Relaxed structures: amorphous Ge14Se80S6

A learned potential made each cell by melting and quenching, and DFT then relaxed it at 0 K.

A cell of the glass, with its volume free (14 Ge, 6 S and 80 Se atoms), relaxed in r2SCAN+rVV10:
100
Lattice="14.4797 0 0 0 14.4797 0 0 0 14.4797" pbc="T T T"
Se 8.679 1.481 0.163
Se 5.4 14.426 0.271
Se 8.78 3.807 0.412
Se 3.412 1.324 0.466
Se 1.765 5.771 0.516
Se 1.885 14.091 0.556
Se 13.277 11.904 0.695
Se 4.936 8.094 1.038
Se 3.891 10.211 1.051
Se 8.17 12.529 1.114
Se 0.318 4.125 1.419
Se 9.091 8.741 1.561
Se 11.506 2.038 1.849
Se 7.171 4.394 2.036
Se 13.223 0.491 2.579
Se 12.214 12.913 2.662
Se 0.837 8.146 2.937
Se 12.096 9.431 3.001
Ge 2.524 9.86 2.977
Se 8.867 11.474 3.037
Se 2.142 13.779 2.984
Se 1.353 3.266 3.329
Se 11.998 3.802 3.276
Se 10.356 7.777 3.3
Ge 5.015 7.694 3.382
Se 1.11 11.753 3.418
Se 5.477 1.732 3.457
Se 4.168 5.49 3.49
Se 5.248 12.495 3.66
Se 6.723 10.752 3.92
Se 8.554 0.224 4.043
Se 8.229 4.341 4.141
S 7.063 7.581 4.271
S 3.913 9.181 4.623
Ge 7.422 2.185 4.749
Se 0.713 4.929 4.935
Se 12.856 9.885 5.085
Se 0.355 8.403 5.19
Se 11.127 3.329 5.401
Se 10.418 14.318 5.422
Ge 4.931 0.983 5.635
Se 2.653 1.651 5.726
Se 4.484 5.235 5.809
Se 4.956 13.105 5.926
Ge 6.339 6.683 6.176
Se 10.006 12.169 6.281
Se 12.821 2.053 6.48
Se 0.686 12.788 6.737
S 6.53 2.052 6.819
Ge 14.254 3.898 6.887
Se 8.253 5.918 7.336
S 13.021 5.684 7.505
Se 2.308 11.384 7.675
Se 5.638 8.33 7.762
Se 9.746 9.119 7.854
Ge 2.043 1.515 7.99
Se 2.249 7.006 8.101
Se 0.24 14.437 8.336
Se 13.55 9.05 8.443
S 1.181 3.491 8.608
Ge 7.813 7.914 8.625
Ge 9.587 12.635 8.584
Ge 14.447 6.851 8.764
Se 6.173 11.505 8.877
Se 4.07 1.033 9.125
Se 9.853 3.81 9.11
Ge 1.048 10.093 9.234
Se 7.415 13.481 9.159
Se 11.012 14.413 9.259
Se 10.209 10.582 9.622
Se 2.588 8.426 9.965
Se 11.819 3.326 10.231
Se 6.265 4.218 10.349
Se 8.082 2.774 10.386
Se 10.814 7.177 10.906
Se 7.796 7.965 11.041
Se 0.064 6.165 11.052
Ge 5.857 11.03 11.194
Se 0.449 11.298 11.2
Ge 12.329 5.382 11.317
Se 10.117 0.237 11.438
Se 3.551 1.528 11.381
Se 14.455 1.557 11.434
Se 5.601 8.674 11.519
Se 1.799 0.03 11.747
Se 7.87 11.772 12.229
Se 6.225 5.418 12.378
Se 4.063 12.143 12.36
Se 2.263 10.602 12.511
Se 11.783 13.997 12.898
Se 2.714 4.706 13.159
Se 6.851 0.938 13.251
Se 13.164 1.395 13.34
Ge 10.993 7.17 13.312
S 12.059 5.208 13.549
Se 4.916 4.095 13.807
Se 11.765 10.837 13.771
Se 12.631 8.64 14.146
Se 7.35 10.698 14.264
Se 8.873 7.096 14.351

A cell of the glass, with its volume free (14 Ge, 6 S and 80 Se atoms), relaxed in r2SCAN+rVV10:
100
Lattice="14.5794 0 0 0 14.5794 0 0 0 14.5794" pbc="T T T"
Se 7.313 5.991 0.078
Se 6.591 1.779 0.231
Se 11.292 4.979 0.153
Ge 6.965 9.449 0.584
Se 9.361 13.894 0.747
Se 12.589 1.737 1.046
Se 12.925 13.807 1.044
Se 2.017 13.071 1.118
Se 2.504 2.877 1.352
Se 10.962 10.588 1.475
Se 12.715 6.088 1.712
Se 7.561 7.529 1.837
Ge 7.902 0.769 1.958
Se 1.431 6.724 1.976
Ge 9.259 12.036 2.223
Se 7.054 11.116 2.283
Se 4.041 1.55 2.425
Se 0.028 13.434 2.478
Se 4.468 5.003 2.693
Se 3.61 7.212 2.711
Se 1.921 9.957 2.831
Se 3.195 11.94 2.764
Se 8.047 4.302 2.919
Se 13.496 2.144 3.096
Se 9.313 2.315 3.065
Se 6.488 14.125 3.507
Se 11.856 5.079 3.644
Se 11.323 9.753 3.682
Se 11.936 0.614 4.214
Se 2.725 0.657 4.32
Se 10.366 6.672 4.526
Se 9.611 12.7 4.527
Se 11.81 11.808 4.68
Se 0.608 10.022 4.799
Se 4.913 4.525 4.921
Se 1.363 2.34 4.974
Se 7.252 5.03 4.977
Se 0.682 6.529 5.167
Se 6.377 1.077 5.327
Se 10.29 3.353 6.062
Se 11.694 7.904 6.069
Se 1.582 8.505 6.253
Se 8.342 10.052 6.275
Se 11.476 1.296 6.365
Se 0.332 4.912 6.784
Se 2.265 3.59 6.886
Se 7.918 7.846 7.044
Se 7.183 14.38 7.084
Se 5.468 12.729 7.314
Se 11.754 4.621 7.433
Ge 10.163 7.627 7.867
Se 1.627 0.324 8.121
Ge 8.607 10.551 8.593
Se 2.797 6.369 8.726
S 10.479 5.636 8.876
S 14.075 11.699 8.869
Se 12.458 13.163 8.885
Se 8.059 2.946 9.208
Se 8.926 12.844 9.152
Se 13.566 2.41 9.3
Se 9.932 1.497 9.43
Se 10.519 9.362 9.43
Se 2.925 11.286 9.433
Ge 1.277 12.955 9.436
Se 6.627 9.653 9.643
Ge 4.854 12.704 9.601
Se 4.89 6.407 9.795
S 5.2 4.19 9.935
Se 14.407 8.222 10.026
Ge 0.969 1.399 10.161
Se 1.052 6.207 10.286
Se 4.702 0.322 10.459
Se 12.728 3.876 10.928
Se 7.978 6.361 10.926
Se 6.154 11.398 11.133
Ge 11.797 13.07 11.216
Se 2.207 3.109 11.3
Ge 7.949 3.971 11.349
Ge 10.995 2.299 11.392
Se 9.492 12.446 11.39
Se 0.892 14.023 11.537
Se 5.672 3.598 12.021
Ge 14.161 8.527 12.374
Se 12.104 0.521 12.49
Se 4.652 8.306 12.609
Se 13.191 11.759 12.651
Se 4.403 14.205 12.698
S 9.409 3.083 12.783
Se 12.109 9.643 12.831
S 0.751 2.846 12.995
Se 11.01 6.525 13.012
Ge 8.673 7.115 13.081
Se 8.365 9.475 13.23
S 14.319 6.499 13.337
Se 3.696 6.357 13.503
Se 1.342 9.575 13.584
Se 6.517 14.244 13.636
Ge 1.639 7.305 14.241
Se 1.558 1.337 14.333
Se 4.73 9.785 14.431

A cell of the glass, with its volume free (14 Ge, 6 S and 80 Se atoms), relaxed in r2SCAN+rVV10:
100
Lattice="14.5274 0 0 0 14.5274 0 0 0 14.5274" pbc="T T T"
Se 5.822 12.631 0.015
S 14.467 4.716 0.061
Se 6.103 6.371 0.359
Se 5.958 8.715 0.446
Se 11.821 12.142 0.483
Ge 8.175 0.635 0.657
Se 2.845 3.319 0.827
Se 1.647 12.198 0.779
Se 10.524 0.847 0.894
Se 10.763 4.882 0.976
Ge 2.679 14.311 0.973
Ge 10.391 10.403 1.295
Se 13.787 1.965 1.889
Se 2.349 6.948 1.974
Se 8.348 11.459 1.996
Ge 4.54 5.963 2.062
Se 4.754 3.595 2.217
Se 6.79 0.583 2.594
Ge 1.502 2.451 2.638
Ge 5.828 9.023 2.813
Se 11.452 7.247 2.912
Se 3.823 10.356 2.943
Se 2.699 0.5 3.242
Se 4.838 12.423 3.189
Se 13.67 6.56 3.281
Se 11.467 9.582 3.261
Se 7.745 10.052 3.805
Se 12.616 2.158 3.906
Se 7.59 4.769 3.904
Se 9.29 3.067 4.009
Se 5.292 7.057 4.044
S 1.458 3.854 4.383
Se 13.187 14.411 4.433
Se 7.992 14.109 4.452
Se 0.872 9.64 4.76
Se 0.859 11.946 4.995
Se 4.836 12.512 5.599
Ge 13.362 6.868 5.65
Se 6.16 14.469 5.812
Se 2.747 2.891 5.914
Se 7.98 7.744 5.948
Ge 6.546 4.426 6.047
Se 11.103 6.244 5.971
Se 13.446 9.198 6.088
Se 11.668 13.907 6.087
Se 9.675 3.141 6.3
Se 4.187 4.656 6.45
Se 9.783 11.013 6.524
Se 0.395 5.76 7.038
Se 7.548 2.505 7.079
Se 13.816 3.65 7.171
Ge 1.365 12.081 7.35
Se 6.811 6.348 7.465
Ge 8.932 9.101 7.656
Se 3.131 10.533 7.739
Se 1.585 14.429 7.778
Se 12.262 0.775 7.88
Se 10.976 6.089 8.305
Se 10.394 11.844 8.646
Se 13.959 11.697 8.719
Ge 14.034 14.059 8.882
Se 10.795 8.333 8.965
Se 7.021 9.701 8.991
Se 2.045 8.935 9.113
Se 5.202 13.812 9.053
Se 8.323 12.785 9.348
S 13.698 3.599 9.374
Se 8.867 0.517 9.556
Se 4.075 1.267 9.738
S 0.968 2.872 9.972
S 8.339 4.297 10.095
Se 2.382 4.627 10.071
Se 6.171 4.179 10.239
Se 3.553 8.787 10.863
Se 5.379 12.732 11.096
Se 13.726 0.312 11.158
Se 7.796 9.383 11.17
Se 14.296 6.547 11.329
Se 5.457 2.201 11.354
Se 3.054 12.453 11.543
Se 11.749 13.584 11.535
Se 9.92 0.481 11.661
Se 8.91 5.657 11.798
Se 7.149 7.216 11.801
Se 2.975 4.691 12.321
Se 10.899 10.187 12.311
Se 11.594 3.279 12.418
Se 2.983 10.38 12.56
Se 12.483 7.2 12.72
Ge 1.145 5.972 13.168
Se 12.864 10.691 13.481
Se 0.371 13.273 13.503
Ge 12.401 5.08 13.78
S 7.765 13.358 13.835
Se 1.248 0.951 13.983
Se 7.82 2.698 14.002
Se 9.96 8.834 14.014
Se 4.708 0.186 14.269
Ge 10.164 2.929 14.296
Se 2.014 7.846 14.383

A cell of the glass, with its volume free (14 Ge, 6 S and 80 Se atoms), relaxed in r2SCAN+rVV10:
100
Lattice="14.5935 0 0 0 14.5935 0 0 0 14.5935" pbc="T T T"
Se 0.792 2.841 0.151
Ge 11.45 7.759 0.306
S 5.824 10.375 0.402
Se 3.813 9.462 0.718
Se 14.034 11.642 0.706
Ge 12.061 12.973 0.78
Se 13.433 4.076 0.856
Se 4.064 3.348 1.225
Se 12.718 0.613 1.339
Se 2.525 14.56 1.265
Se 7.767 3.678 1.44
Se 7.301 6.023 1.433
Se 10.655 1.515 1.941
Se 1.169 6.785 1.926
Se 10.149 12.082 1.896
Se 4.228 13.135 2.082
Se 5.897 2.989 2.64
Se 11.822 8.323 2.592
Se 14.126 5.274 2.724
Se 0.185 12.472 2.865
S 2.888 5.847 3.007
Se 9.567 8.767 3.111
Se 5.661 7.962 3.582
Se 1.667 10.916 3.718
Se 5.703 10.234 3.941
Ge 9.999 12.923 4.117
Se 8.117 14.41 4.056
Se 9.514 5.254 4.17
Ge 11.064 1.482 4.301
Se 3.6 7.231 4.531
S 12.581 3.031 4.847
Se 9.214 7.429 5.002
Se 11.948 13.973 4.951
Se 1.052 0.279 5.125
Se 0.568 9.571 5.347
Se 3.077 13.734 5.325
Se 4.748 0.794 5.545
Se 8.978 1.525 5.459
Se 9.384 11.042 5.464
Ge 11.267 4.655 5.683
Se 12.587 6.575 6.156
Se 6.234 9.985 6.289
Se 1.31 3.537 6.416
S 12.301 10.893 6.4
Se 6.722 3.522 6.515
Se 14.516 11.099 6.99
Se 4.699 4.58 7.191
Se 0.101 0.357 7.289
Se 5.279 6.809 7.294
Se 4.975 11.574 7.283
S 5.729 0.099 7.426
Se 1.467 5.565 7.531
Se 9.118 12.284 7.461
Se 10.156 3.716 7.562
Ge 13.81 6.067 8.145
Se 2.857 10.644 8.101
Se 1.523 1.974 8.204
Ge 6.559 1.976 8.333
Se 9.776 8.351 8.303
Ge 11.223 11.52 8.272
Se 12.127 2.905 8.566
Se 14.151 8.208 9.121
Se 7.574 8.873 9.095
Se 8.583 1.05 9.226
Se 6.508 6.843 9.369
Se 12.242 13.356 9.415
S 2.728 12.253 9.564
Se 12.744 4.774 9.836
Se 10.861 9.74 9.86
Se 5.23 3.084 10.003
Se 6.342 12.9 10.372
Se 2.784 6.493 10.646
Se 13.861 12.217 10.674
Se 8.687 4.46 10.843
Ge 0.669 7.528 11.091
Ge 4.359 11.779 11.076
Se 5.19 9.589 11.171
Ge 8.288 2.155 11.311
Se 5.994 1.759 11.83
Se 13.398 1.179 12.03
Ge 3.408 8.321 12.028
Se 1.389 9.561 12.122
Se 7.706 12.363 12.192
Se 12.476 11.138 12.293
Se 0.382 2.833 12.434
Se 7.075 5.14 12.401
Se 11.605 2.712 12.617
Se 14.107 6.246 12.774
Se 8.476 8.391 12.821
Se 3.325 12.685 13.007
Se 9.696 1.48 13.137
Se 11.207 12.912 13.123
Ge 8.406 6.328 13.94
Se 7.061 13.721 14.018
Se 10.659 5.62 14.239
Se 3.998 7.454 14.16
Se 13.706 8.084 14.195
Se 9.923 9.506 14.289
Se 3.795 1.421 14.512
Ge 5.106 12.457 14.572

A cell of the glass, with its volume free (14 Ge, 6 S and 80 Se atoms), relaxed in r2SCAN+rVV10:
100
Lattice="14.5638 0 0 0 14.5638 0 0 0 14.5638" pbc="T T T"
Se 4.605 11.489 0.029
Se 7.935 12.524 0.143
Se 1.979 3.809 0.296
Se 13.844 5.946 0.392
Se 9.526 7.929 0.359
Se 1.179 13.329 0.531
Se 11.8 13.549 0.524
S 2.989 1.786 0.624
Se 3.518 5.416 0.86
Se 10.357 9.974 1.244
Se 1.377 9.842 1.487
Se 4.897 2.031 1.643
Se 10.404 6.341 1.857
Se 10.763 1.631 1.968
Se 8.574 11.163 2.072
Se 5.381 8.421 2.179
Ge 0.803 11.971 2.436
Se 8.296 1.595 2.49
Se 14.353 6.702 2.571
Se 13.884 1.076 2.805
Se 8.714 5.234 3.051
Se 6.09 13.216 3.068
Se 13.174 11.786 3.233
Se 4.324 10.174 3.337
Se 1.659 5.651 3.525
Se 4.705 3.153 3.694
Se 1.29 1.858 3.831
Se 5.537 6.732 3.803
Se 2.193 13.042 4.104
Se 7.524 0.232 4.166
Se 11.913 8.348 4.264
Ge 13.404 13.861 4.388
Se 6.003 11.285 4.535
Se 7.735 6.715 4.596
Se 10.406 10.121 4.642
Se 0.761 3.918 4.824
Se 4.191 1.359 5.208
Se 1.264 9.193 5.166
Se 11.401 3.29 5.511
Se 11.298 13.861 5.496
Ge 13.604 8.761 5.911
Se 0.662 13.429 5.855
Se 13.258 2.364 6.631
Se 13.469 6.509 6.666
Ge 10.701 10.247 6.971
Se 5.733 13.021 7.034
Se 4.49 2.468 7.245
Se 2.765 5.597 7.216
Se 4.586 9.19 7.16
Ge 2.216 9.488 7.307
Ge 11.953 0.542 7.415
Se 13.014 10.45 7.436
Se 10.194 3.644 7.46
Se 9.65 12.25 7.713
Se 6.692 1.738 7.774
S 9.899 8.438 8.005
Ge 0.74 6.425 8.141
Se 2.196 11.729 8.134
Se 9.854 1.404 8.221
Ge 4.538 11.333 8.205
Se 13.381 13.964 8.933
S 1.2 8.447 8.999
Se 6.369 14.329 8.969
Se 7.932 5.246 9.291
Se 3.902 6.075 9.267
Se 8.209 11.391 9.39
Se 14.451 5.033 9.858
Ge 9.59 9.533 9.924
Se 12.344 6.192 9.971
Se 4.682 4.055 10.077
Se 13.692 1.414 10.216
Se 6.886 7.121 10.244
Se 2.421 14.176 10.188
Se 5.219 11.191 10.451
Se 11.628 10.37 10.789
Se 10.719 3.183 11.081
Se 2.623 3.312 11.115
Ge 8.438 3.9 11.236
Se 6.957 2.016 11.39
Ge 3.423 12.427 11.416
Se 8.609 8.069 11.512
Se 10.144 14.149 11.644
Se 11.626 5.213 11.935
Se 2.979 1.233 11.96
Se 1.726 10.898 12.13
S 1.552 6.996 12.165
Ge 10.625 11.902 12.318
Se 13.798 0.797 12.442
Se 3.412 7.995 12.878
Se 8.453 11.069 13.006
Ge 11.552 0.546 13.313
Se 8.421 5.094 13.299
Se 4.552 13.437 13.275
Se 4.649 6.066 13.443
Se 14.423 7.624 13.39
Se 7.409 1.654 13.675
S 12.406 11.946 13.667
Se 6.799 3.781 14.446
Ge 2.234 11.329 14.405
S 10.845 2.381 14.48

A cell of the glass, with its volume free (14 Ge, 6 S and 80 Se atoms), relaxed in r2SCAN+rVV10:
100
Lattice="14.5088 0 0 0 14.5088 0 0 0 14.5088" pbc="T T T"
Se 6.471 12.794 0.185
Se 12.381 1.663 0.621
Se 0.928 3.608 0.682
S 14.491 7.046 0.668
Se 9.063 2.152 0.754
Se 13.268 12.55 0.895
S 6.888 2.431 1.058
Se 4.778 9.372 1.075
Se 2.121 7.656 1.279
Se 4.593 13.612 1.318
Se 11.618 14.046 1.416
Se 0.992 1.516 1.782
Ge 10.643 8.981 1.773
Se 9.888 5.597 1.949
Se 9.867 11.224 2.109
Se 1.654 10.957 2.203
S 3.02 1.464 2.623
Se 8.898 7.616 2.604
Se 7.622 10.798 2.744
Se 3.724 11.98 2.788
Se 12.77 8.8 2.863
Se 0.045 12.474 2.941
Se 6.476 1.479 3.002
Se 13.65 4.522 3.375
Se 2.107 6.52 3.354
Se 11.81 3.062 3.474
Se 5.718 7.476 3.853
Se 4.548 4.268 4.074
Se 2.998 2.604 4.54
Se 6.657 3.223 4.537
Se 12.065 9.925 4.817
Ge 3.553 7.718 4.86
Se 9.811 13.826 4.881
Se 7.227 10.623 5.043
Se 13.447 14.409 5.408
Ge 12.168 1.916 5.526
Ge 13.027 5.26 5.533
Se 10.834 6.172 5.531
Se 7.135 8.301 5.518
Se 3.618 10.005 5.495
Se 4.922 13.942 5.508
Se 2.565 13.553 5.603
Se 9.831 1.409 5.927
S 14.177 7.035 6.226
Ge 12.152 8.021 6.24
Se 10.306 12.358 6.658
Se 3.274 6.306 6.759
Se 13.312 3.388 6.975
Se 1.916 9.981 7.096
Ge 12.364 13.398 7.267
Se 1.997 0.283 7.504
Se 8.345 4.193 7.6
Ge 5.168 0.295 7.708
S 4.972 2.539 7.82
Se 9.332 8.122 8.194
Se 7.466 0.153 8.272
Ge 2.753 8.087 8.253
Se 13.731 11.836 8.412
Se 11.621 8.544 8.507
Ge 7.058 2.488 8.645
Se 8.304 10.17 8.708
Se 11.642 0.581 8.789
Se 3.472 13.867 9.085
Se 4.891 8.461 9.244
Se 0.914 7.599 9.66
Se 2.563 3.295 9.801
Se 13.677 0.822 9.93
Se 11.301 4.253 9.856
Ge 8.94 4.652 9.892
Se 4.28 5.071 9.88
Se 4.609 10.673 9.974
Ge 13.785 13.013 10.489
Se 7.558 2.98 10.907
Se 8.395 6.716 10.966
Se 1.183 9.594 11.011
Se 8.897 10.532 10.959
Se 9.996 12.606 11.059
Se 1.029 3.972 11.391
Se 12.178 5.752 11.398
Se 1.285 12.615 11.732
Se 3.846 6.046 11.908
Se 10.437 1.64 12.023
Se 12.117 12.149 11.975
Ge 5.242 10.546 12.281
Se 13.876 9.071 12.385
Se 5.942 12.828 12.413
Se 12.684 1.26 12.859
Se 7.104 9.22 13.024
Se 3.152 0.99 13.077
Se 8.108 5.633 13.052
S 0.159 7.096 13.198
Ge 2.295 3.191 13.263
Se 9.138 0.482 13.54
Se 4.381 4.373 13.468
Se 11.956 4.767 13.522
Se 1.268 14.167 13.571
Se 3.416 10.073 13.744
Se 10.812 8.455 13.948
Ge 10.164 6.157 14.172
Se 5.948 7.71 14.436
